RbInH4 (I-4m2)

This crystal was built from RbGaH4 (I-4m2; itself a randomly generated crystal) by replacing Ga by In.

How was it computed?
The geometry is from PBEsol (GPAW, 550 eV cutoff) under symmetry constraints. Single-point runs followed with the hybrid HSE06@PBE (GPAW). Values from the machine-learned potential MACE-MPA-0+D3(BJ) follow a separate relaxation.

Computing times, on virtual CPUs of a shared server
Method | k-points | One run
PBEsol (GPAW) | 7×7×7 | 82 s on 2 CPUs
r2SCAN+rVV10 (VASP) | 7×7×7 | not given
HSE06@PBE (GPAW) | 4×4×4 | 2.1 min on 2 CPUs
MACE-MPA-0+D3(BJ) | n/a | under 1 s on 1 CPU
One run is the wall time to compute the 6-atom cell from scratch, at fixed geometry with those k-points, plus any analysis of its bands, orbitals and charges, which differs between methods.

A machine-learned potential finds that this structure, once disturbed, distorts and gains at least 24 meV per atom.

Where are the atoms?
The crystal is tetragonal (I-4m2). Its primitive cell in POSCAR format:
RbInH4
1.0
-2.1666 -4.9941 0
-2.1666 4.9941 0
2.1666 0 -4.9941
H In Rb
4 1 1
Direct
0.4795 0.2719 0.2076
0.7281 0.9357 0.2076
0.0643 0.2719 0.7924
0.7281 0.5205 0.7924
0.5 0.5 0
0.25 0.75 0.5

Rb has 8 H at 2.93 to 3.06 Å; In has 4 H at 1.77 Å.

What does the calculation predict?
Property | Method and value
Band gap (eV) | PBEsol gives 3.17, HSE06@PBE gives 4.40
Formation energy (eV/atom) | PBEsol gives −0.038, MACE-MPA-0+D3(BJ) gives −0.102
Volume per atom (Å³) | PBEsol gives 18.01, MACE-MPA-0+D3(BJ) gives 18.14
Harmonic-mean electron mass (m_e) | PBEsol gives 0.389
Harmonic-mean hole mass (m_e) | PBEsol gives 0.83

In PBEsol the gap is direct; the valence edge is mainly H s and In p; the conduction edge is mainly In s.

What is known of its stability?
At 0 K, MACE-MPA-0+D3(BJ) finds it unstable, with imaginary vibration at the zone centre (down to 141i cm⁻¹).